Relaxed surfaces of CaCu3S3 (R-3)

Miller indices refer to the conventional cell with roughly a = 6.7 Å, c = 19.9 Å. A slab's termination, or an adsorbate's site, needn't be the most stable one. Unless it was free, the lattice is the bulk crystal's, which may come from another functional.

A (0001) slab (4 Ca, 12 Cu and 12 S atoms), relaxed in r2SCAN:
28
Lattice="6.6044 0 0 -3.3022 5.7195 0 0 0 26.5196" pbc="T T F"
Cu -1.074 1.954 7.812
Cu 2.147 3.813 7.812
Cu -1.073 5.672 7.812
S 4.426 0.039 8.045
S 1.123 1.867 8.045
S 4.358 3.814 8.045
Ca 0 0 9.965
Ca 3.302 1.907 9.961
S 2.202 0.007 11.711
S 5.498 1.904 11.711
S 2.207 3.809 11.711
Cu 1.094 1.911 12.378
Cu -2.194 3.817 12.378
Cu 1.1 5.711 12.378
Cu 2.202 0.008 14.142
Cu 5.496 1.903 14.142
Cu 2.208 3.808 14.142
S 1.095 1.911 14.809
S -2.195 3.816 14.809
S 1.1 5.713 14.809
Ca 0 0 16.555
Ca 0 3.813 16.559
S -1.056 1.906 18.475
S 2.179 3.852 18.475
S -1.124 5.681 18.475
Cu 4.375 0.047 18.707
Cu 1.156 1.907 18.707
Cu 4.376 3.765 18.707

A (11-23) slab (8 Ca, 24 Cu and 24 S atoms), relaxed in r2SCAN:
56
Lattice="7.643 0 0 2.8534 11.0775 0 0 0 25.6643" pbc="T T F"
S 4.263 2.846 8.025
S 5.287 6.498 8.124
S 6.281 10.252 8.097
Cu 5.889 4.349 8.174
Cu 5.01 0.754 8.262
Cu 6.789 8.113 8.291
Ca 1.922 1.434 8.39
S 8.063 3.841 8.418
Ca 2.854 5.229 8.389
S 7.145 0.168 8.615
S 8.983 7.505 8.601
Cu 7.514 5.9 9.295
Cu 8.539 9.625 9.251
Cu 6.776 2.272 9.397
Cu 4.045 2.894 10.375
Cu 5.005 6.601 10.394
Cu 5.969 10.254 10.377
S 2.514 1.309 11.134
S 3.45 5.02 11.121
S 4.424 8.71 11.18
Ca 1.922 7.381 11.347
Ca 2.883 11.063 11.374
S 6.087 2.365 11.557
S 7.067 6.059 11.568
S 8.031 9.744 11.554
Cu 5.512 4.502 12.213
Cu 4.571 0.761 12.252
Cu 6.507 8.183 12.27
Cu 2.155 1.444 13.413
Cu 3.072 5.1 13.395
Cu 4.067 8.781 13.452
S 1.548 3.539 14.11
S 2.512 7.223 14.097
S 3.492 10.918 14.107
Ca 6.696 2.22 14.29
Ca 7.658 5.902 14.318
S 4.212 0.896 14.53
S 5.156 4.572 14.484
S 6.129 8.263 14.544
Cu 3.611 3.028 15.288
Cu 4.575 6.682 15.27
Cu 5.534 10.388 15.289
Cu 10.446 11.011 16.267
Cu 1.041 3.657 16.413
Cu 2.065 7.383 16.369
S 7.224 2.037 17.049
S 8.239 5.777 17.064
S 9.16 9.441 17.246
Ca 4.803 0.771 17.275
Ca 6.725 8.054 17.275
Cu 1.716 1.451 17.403
Cu 2.791 5.169 17.374
S 4.293 6.785 17.54
Cu 3.691 8.933 17.49
S 3.298 3.03 17.567
S 5.316 10.436 17.64

A (11-26) slab (10 Ca, 30 Cu and 30 S atoms), relaxed in r2SCAN:
70
Lattice="10.1012 0 0 -4.3181 10.5928 0 0 0 25.3172" pbc="T T F"
S 2.457 1.008 7.299
S 0.964 4.424 7.552
S -0.543 8.123 7.551
Ca 3.544 3.549 7.872
Ca 0.679 10.545 7.9
Cu -0.491 5.987 8.011
Cu 0.851 2.28 8.097
Cu -2.147 9.564 8.089
S 6.116 2.505 8.158
S 4.74 6.005 8.277
S 3.255 9.619 8.323
Cu 6.437 4.628 8.718
Cu 7.798 1.21 8.779
Cu 4.825 8.137 8.775
S -1.832 5.44 9.767
S -3.368 8.955 9.819
S -0.424 1.859 9.851
Cu 6.408 6.715 10.163
Cu 4.85 10.222 10.169
Cu 5.295 2.157 10.329
Cu 7.971 3.284 10.313
Ca 0.84 4.456 10.346
Ca -0.647 8 10.348
Cu 3.839 5.71 10.365
Cu 2.37 9.206 10.404
S 3.395 3.443 10.73
S 1.926 6.973 10.834
S 0.488 10.514 10.761
S 6.804 2.757 12.175
S 5.368 6.323 12.183
S 3.931 9.836 12.243
Cu 6.355 0.506 12.508
Cu 4.93 4.083 12.453
Cu 3.478 7.605 12.563
Ca -3.565 8.858 12.634
Ca -0.677 1.766 12.683
Cu 2.382 3.019 12.754
Cu -0.495 10.119 12.809
Cu 0.93 6.541 12.864
S 1.929 0.788 13.074
S 0.492 4.301 13.134
S -0.944 7.867 13.142
S 3.934 3.651 14.483
S 5.372 0.11 14.556
S 2.465 7.181 14.587
Cu 3.49 1.418 14.913
Ca 6.507 2.624 14.969
Cu 2.021 4.914 14.953
Ca 5.02 6.168 14.971
Cu -2.111 7.34 15.004
Cu 0.565 8.467 14.988
Cu 1.01 0.402 15.149
Cu -0.548 3.909 15.154
S 9.228 1.669 15.498
S 7.692 5.184 15.55
S 6.285 8.765 15.466
Cu 1.035 2.487 16.542
Cu -1.938 9.414 16.538
Cu -0.577 5.996 16.599
S 2.605 1.005 16.994
S 1.12 4.619 17.04
Cu 8.007 1.06 17.228
S -0.256 8.119 17.159
Cu 5.01 8.344 17.22
Cu 6.351 4.637 17.306
Ca 5.181 0.079 17.417
Ca 2.317 7.075 17.445
S 6.403 2.501 17.766
S 4.896 6.2 17.765
S 3.403 9.617 18.018
